Relaxed structures: Pm-3m KHgF3(110) on Fd-3m La2Hf2O7(110)

3 cells of KHgF3(110) on 1 of La2Hf2O7(110), with [1-11] along [1-10]; the film is strained by −2.8% and −2.8% in the plane and +3.8% along its normal. The learned potential PET-MAD placed the film on the substrate, for up to three pairs of terminations. DFT then relaxed up to 6 Å on each side of the interface, with the rest of the substrate held and the rest of the film rigid, and the same atoms of each slab alone.

The interface (63 F, 20 Hf, 21 Hg, 21 K, 20 La and 70 O atoms), relaxed in r2SCAN+rVV10:
215
Lattice="7.5917 0 0 0 10.7363 0 0 0 56" pbc="T T F"
O 1.687 8.109 7.427
O 5.905 8.106 7.431
La 3.79 9.571 7.636
Hf 7.59 9.229 7.77
O 1.476 0.012 7.987
O 6.118 0.011 7.986
O 3.797 0.723 9.265
La 1.924 6.697 9.398
La 5.668 6.697 9.397
O 0 2.124 9.518
O 3.796 5.185 9.507
O 0.001 5.505 9.535
O 3.793 8.301 9.454
Hf 1.805 1.203 9.588
Hf 5.788 1.2 9.588
O 0.002 8.545 9.582
O 2.256 2.701 10.953
O 5.335 2.703 10.95
O 1.581 10.7 11.09
O 6.01 10.699 11.092
La 7.59 4.045 11.253
Hf 3.795 4.097 11.279
Hf 0 9.323 11.48
La 3.795 9.255 11.494
O 2.236 5.364 11.775
O 5.355 5.362 11.778
O 1.579 8.074 11.766
O 6.014 8.072 11.763
O 3.796 0 13.299
La 1.898 1.342 13.299
La 5.694 1.342 13.299
O 0 2.684 13.299
O 3.796 3.165 13.299
O 0 5.849 13.299
Hf 1.898 6.71 13.299
Hf 5.694 6.71 13.299
O 3.796 7.572 13.299
O 0 10.256 13.299
O 2.238 5.368 14.857
O 5.354 5.368 14.857
O 1.558 8.052 14.857
O 6.034 8.052 14.857
La 0 4.026 15.197
Hf 3.796 4.026 15.197
Hf 0 9.394 15.197
La 3.796 9.394 15.197
O 1.558 0 15.537
O 6.034 0 15.537
O 2.238 2.684 15.537
O 5.354 2.684 15.537
O 3.796 0.481 17.095
Hf 1.898 1.342 17.095
Hf 5.694 1.342 17.095
O 0 2.203 17.095
O 3.796 4.887 17.095
O 0 5.368 17.095
La 1.898 6.71 17.095
La 5.694 6.71 17.095
O 3.796 8.052 17.095
O 0 8.533 17.095
O 1.558 0 18.653
O 6.034 0 18.653
O 2.238 2.684 18.653
O 5.354 2.684 18.653
La 0 4.026 18.993
Hf 3.796 4.026 18.993
Hf 0 9.394 18.993
La 3.796 9.394 18.993
O 2.238 5.368 19.333
O 5.354 5.368 19.333
O 1.558 8.052 19.333
O 6.034 8.052 19.333
O 3.8 0.016 20.89
La 1.916 1.389 20.894
La 5.689 1.365 20.88
O 7.59 2.722 20.949
O 3.784 3.199 20.913
O 0.008 5.828 20.885
Hf 1.897 6.691 20.891
Hf 5.711 6.694 20.884
O 3.81 7.531 20.889
O 7.543 10.294 20.891
O 1.543 8.166 22.237
O 5.396 5.344 22.431
O 2.185 5.389 22.523
O 6.029 8.036 22.476
La 3.694 9.292 22.733
Hf 0.012 9.37 22.747
La 0.023 4.077 22.85
Hf 3.785 4.1 22.874
O 1.572 0.017 23.096
O 2.251 2.716 23.182
O 5.328 2.688 23.161
O 6.046 10.705 23.208
Hf 1.905 1.29 24.649
Hf 5.679 1.353 24.608
O 7.589 2.099 24.645
O 3.662 8.056 24.646
O 0.181 8.45 24.634
O 3.872 5.021 24.688
La 5.65 6.729 24.674
O 3.814 0.45 24.752
O 7.491 5.21 24.974
La 2.059 6.38 25.144
O 1.49 10.68 26.124
F 5.232 2.645 26.213
F 2.255 2.599 26.258
O 6.106 0.125 26.387
Hf 0.033 9.301 26.425
Hg 7.502 3.695 26.478
La 3.851 9.424 26.494
O 5.925 8.208 26.568
F 3.974 6.567 26.942
O 1.629 8.094 26.969
F 1.452 5.309 27.374
K 3.8 4.117 27.638
Hg 5.77 0.789 28.334
F 7.359 2.61 28.328
K 1.74 1.008 28.482
K 6.518 6.845 28.616
F 0.016 9.639 28.578
Hg 2.311 7.232 28.666
F 3.602 9.851 28.816
F 3.893 2.156 29.415
F 6.325 4.72 30.02
F 3.225 5.968 30.027
F 5.961 0.473 30.432
F 0.709 7.569 30.46
F 5.607 8.132 30.834
Hg 7.519 9.498 31.137
F 1.472 0.611 31.17
Hg 2.836 2.386 31.328
Hg 5.237 5.961 31.358
K 3.792 9.739 31.539
K 6.43 2.632 31.677
K 1.596 5.798 32.008
F 3.979 4.099 32.067
F 4.043 1.424 33.002
F 1.513 3.213 33.002
F 6.574 5.003 33.002
F 4.043 6.792 33.002
F 1.513 8.582 33.002
F 6.574 10.371 33.002
K 1.513 0.529 34.658
Hg 5.309 0.529 34.658
F 6.574 2.319 34.658
Hg 0.248 4.108 34.658
K 4.043 4.108 34.658
F 1.513 5.897 34.658
Hg 2.778 7.687 34.658
K 6.574 7.687 34.658
F 4.043 9.476 34.658
F 4.043 1.424 36.313
F 1.513 3.213 36.313
F 6.574 5.003 36.313
F 4.043 6.792 36.313
F 1.513 8.582 36.313
F 6.574 10.371 36.313
F 1.513 0.529 37.968
Hg 2.778 2.319 37.968
K 6.574 2.319 37.968
F 4.043 4.108 37.968
K 1.513 5.897 37.968
Hg 5.309 5.897 37.968
F 6.574 7.687 37.968
Hg 0.248 9.476 37.968
K 4.043 9.476 37.968
F 4.043 1.424 39.624
F 1.513 3.213 39.624
F 6.574 5.003 39.624
F 4.043 6.792 39.624
F 1.513 8.582 39.624
F 6.574 10.371 39.624
K 1.513 0.529 41.279
Hg 5.309 0.529 41.279
F 6.574 2.319 41.279
Hg 0.248 4.108 41.279
K 4.043 4.108 41.279
F 1.513 5.897 41.279
Hg 2.778 7.687 41.279
K 6.574 7.687 41.279
F 4.043 9.476 41.279
F 4.043 1.424 42.934
F 1.513 3.213 42.934
F 6.574 5.003 42.934
F 4.043 6.792 42.934
F 1.513 8.582 42.934
F 6.574 10.371 42.934
K 6.515 2.36 44.255
K 1.454 5.939 44.255
K 3.985 9.517 44.255
F 1.799 0.328 44.638
F 4.329 3.907 44.638
F 6.86 7.485 44.638
Hg 2.73 2.354 44.67
Hg 5.26 5.933 44.67
Hg 0.199 9.512 44.67
F 1.026 3.555 45.585
F 3.556 7.134 45.585
F 6.087 10.713 45.585
F 3.75 1.638 46.619
F 6.28 5.217 46.619
F 1.219 8.796 46.619
Hg 5.298 0.544 47.745
K 1.489 0.552 47.696
Hg 0.237 4.122 47.745
K 4.02 4.131 47.696
Hg 2.767 7.701 47.745
K 6.55 7.71 47.696
F 6.118 2.649 48.095
F 1.057 6.228 48.095
F 3.587 9.806 48.095
F 1.833 2.993 48.539
F 4.364 6.572 48.539
F 6.894 10.151 48.539

The strained slab of Pm-3m KHgF3(110) alone (63 F, 21 Hg and 21 K atoms), relaxed in r2SCAN+rVV10:
105
Lattice="7.5917 0 0 0 10.7363 0 0 0 34.56" pbc="T T F"
F 4.256 6.468 6.661
F 7.084 10.038 6.747
F 2.009 2.723 6.921
F 6.22 2.535 7.109
Hg 5.529 0.473 7.622
K 4.145 4.013 7.619
F 3.952 9.593 7.592
K 1.706 0.257 7.733
Hg 2.791 7.401 7.718
Hg 0.429 3.755 7.868
K 6.227 7.839 7.873
F 1.169 8.345 8.56
F 6.456 5.053 8.674
F 1.999 5.256 8.668
F 4.269 1.695 9.049
F 0.767 2.118 9.583
F 4.247 7.177 9.581
F 6.295 10.175 9.627
F 2.261 10.551 10.45
Hg 2.743 2.08 10.672
Hg 5.457 5.669 10.703
Hg 0.448 9.319 10.695
F 6.995 7.33 10.947
K 6.273 1.985 11.049
F 4.149 3.862 11.062
K 1.733 5.771 11.193
K 4.357 9.225 11.172
F 4.157 1.206 12.394
F 1.627 2.995 12.394
F 6.688 4.784 12.394
F 4.157 6.574 12.394
F 1.627 8.363 12.394
F 6.688 10.152 12.394
K 1.627 0.311 14.049
Hg 5.422 0.311 14.049
F 6.688 2.1 14.049
Hg 0.361 3.89 14.049
K 4.157 3.89 14.049
F 1.627 5.679 14.049
Hg 2.892 7.468 14.049
K 6.688 7.468 14.049
F 4.157 9.258 14.049
F 4.157 1.206 15.705
F 1.627 2.995 15.705
F 6.688 4.784 15.705
F 4.157 6.574 15.705
F 1.627 8.363 15.705
F 6.688 10.152 15.705
F 1.627 0.311 17.36
Hg 2.892 2.1 17.36
K 6.688 2.1 17.36
F 4.157 3.89 17.36
K 1.627 5.679 17.36
Hg 5.422 5.679 17.36
F 6.688 7.468 17.36
Hg 0.361 9.258 17.36
K 4.157 9.258 17.36
F 4.157 1.206 19.015
F 1.627 2.995 19.015
F 6.688 4.784 19.015
F 4.157 6.574 19.015
F 1.627 8.363 19.015
F 6.688 10.152 19.015
K 1.627 0.311 20.671
Hg 5.422 0.311 20.671
F 6.688 2.1 20.671
Hg 0.361 3.89 20.671
K 4.157 3.89 20.671
F 1.627 5.679 20.671
Hg 2.892 7.468 20.671
K 6.688 7.468 20.671
F 4.157 9.258 20.671
F 4.157 1.206 22.326
F 1.627 2.995 22.326
F 6.688 4.784 22.326
F 4.157 6.574 22.326
F 1.627 8.363 22.326
F 6.688 10.152 22.326
K 6.629 2.141 23.647
K 1.568 5.72 23.647
K 4.098 9.299 23.647
F 1.912 0.11 24.03
F 4.443 3.688 24.03
F 6.973 7.267 24.03
Hg 2.843 2.136 24.062
Hg 5.374 5.715 24.062
Hg 0.313 9.293 24.062
F 1.139 3.337 24.977
F 3.67 6.916 24.977
F 6.2 10.495 24.977
F 3.863 1.42 26.011
F 6.394 4.998 26.011
F 1.333 8.577 26.011
K 1.603 0.334 27.087
Hg 5.411 0.325 27.137
Hg 0.35 3.904 27.137
K 4.133 3.913 27.087
Hg 2.881 7.483 27.137
K 6.664 7.491 27.087
F 6.231 2.43 27.487
F 1.17 6.009 27.487
F 3.701 9.588 27.487
F 1.947 2.775 27.931
F 4.477 6.353 27.931
F 7.008 9.932 27.931
